Relaxed structures from a DFT study of a free-standing (010) film of 6 cation layers cut from polar orthorhombic (Pca21) Hf0.5Zr0.5O2; polar axis c, Hf and Zr in alternate planes, with 1 × (O replaced by 2 Cl) on each face per 27 Å² cell

They can include metastable forms, forms that only their symmetry keeps from distorting, and reference structures, such as a clean host or a free molecule. Many lattices were held, and may come from another functional. Learned potentials proposed many of the starting structures, and made any amorphous part.

A film (4 Cl, 6 Hf, 22 O and 6 Zr atoms), relaxed in r2SCAN+rVV10:
38
Lattice="5.0614 0 0 -0.0189 5.2481 0 0 0 30.1" pbc="T T F"
Cl 2.321 4.172 6.997
Cl 4.68 0.975 7.1
O 2.072 1.698 8.026
Zr 3.594 2.45 8.849
Hf 1.289 0.158 8.892
O 5.004 3.881 9.752
O 2.471 4.009 9.9
O 4.991 1.309 10.1
O 2.483 1.276 10.392
Hf 1.185 2.78 11.16
Zr 3.772 5.061 11.244
O 3.059 3.263 12.179
O 0.554 4.514 12.18
O 0.537 1.869 12.861
O 3.1 0.614 12.986
Hf 1.241 0.148 13.91
Zr 3.752 2.434 13.889
O 5.027 3.835 14.849
O 2.481 3.992 14.88
O 5.039 1.218 15.258
O 2.487 1.373 15.289
Hf 1.219 2.777 16.237
Zr 3.754 5.064 16.241
O 3.055 3.277 17.241
O 0.57 4.547 17.177
O 0.55 1.899 17.939
O 3.081 0.631 17.994
Hf 1.237 0.15 18.911
Zr 3.695 2.426 18.969
O 5.008 3.92 19.751
O 2.419 3.908 20.042
O 4.988 1.194 20.232
O 2.438 1.331 20.392
Hf 1.058 2.732 21.232
Zr 3.805 5.024 21.312
O 4.581 3.504 22.109
Cl 0.082 1.031 23.103
Cl 2.144 3.955 23.101

A film (4 Cl, 6 Hf, 22 O and 6 Zr atoms), relaxed in r2SCAN+rVV10:
38
Lattice="5.0614 0 0 -0.0189 5.2481 0 0 0 30.1" pbc="T T F"
Cl 2.151 1.358 7.018
Cl 0.073 3.685 7.021
O 4.588 0.915 8.009
Zr 3.808 2.43 8.812
Hf 1.061 0.136 8.886
O 2.423 3.984 9.727
O 4.973 3.846 9.89
O 2.422 1.311 10.079
O 5.01 1.322 10.37
Hf 1.221 2.8 11.21
Zr 3.679 5.076 11.152
O 3.068 3.276 12.12
O 0.536 4.548 12.184
O 3.055 0.671 12.885
O 0.58 1.945 12.943
Hf 1.22 0.172 13.889
Zr 3.751 2.457 13.873
O 5.007 3.859 14.849
O 2.476 4.013 14.839
O 5.016 1.235 15.251
O 2.486 1.389 15.261
Hf 1.211 2.796 16.211
Zr 3.741 5.081 16.227
O 3.046 3.295 17.216
O 0.571 4.569 17.157
O 0.545 1.924 17.916
O 3.077 0.652 17.98
Hf 1.23 0.176 18.891
Zr 3.688 2.452 18.948
O 5.001 3.946 19.73
O 2.413 3.935 20.022
O 4.982 1.222 20.21
O 2.432 1.36 20.374
Hf 1.052 2.76 21.215
Zr 3.799 5.054 21.287
O 4.578 3.539 22.091
Cl 0.082 1.061 23.079
Cl 2.142 3.982 23.082

A film (4 Cl, 6 Hf, 22 O and 6 Zr atoms), relaxed in r2SCAN+rVV10:
38
Lattice="5.0614 0 0 -0.0189 5.2481 0 0 0 30.1" pbc="T T F"
Cl 2.335 4.197 6.981
Cl 4.692 1.003 7.081
O 2.082 1.723 8.008
Zr 3.604 2.474 8.831
Hf 1.299 0.183 8.875
O 5.014 3.906 9.731
O 2.479 4.033 9.883
O 5 1.335 10.083
O 2.492 1.301 10.374
Hf 1.195 2.805 11.142
Zr 3.781 5.084 11.224
O 3.069 3.287 12.164
O 0.565 4.541 12.157
O 0.545 1.899 12.846
O 3.115 0.642 12.964
Hf 1.248 0.178 13.886
Zr 3.764 2.461 13.876
O 5.047 3.865 14.842
O 2.479 4.022 14.85
O 2.489 1.398 15.249
O 5.056 1.241 15.258
Hf 1.239 2.802 16.214
Zr 3.754 5.085 16.224
O 3.105 3.266 17.135
O 0.534 4.523 17.253
O 3.077 0.663 17.935
O 0.573 1.917 17.943
Zr 3.789 2.459 18.876
Hf 1.203 0.181 18.958
O 2.481 3.924 19.726
O 4.989 3.958 20.017
O 2.487 1.408 20.216
O 5.021 1.281 20.368
Hf 1.287 2.806 21.225
Zr 3.592 5.097 21.268
O 2.071 4.346 22.092
Cl 4.68 3.625 23.018
Cl 2.341 1.572 23.119
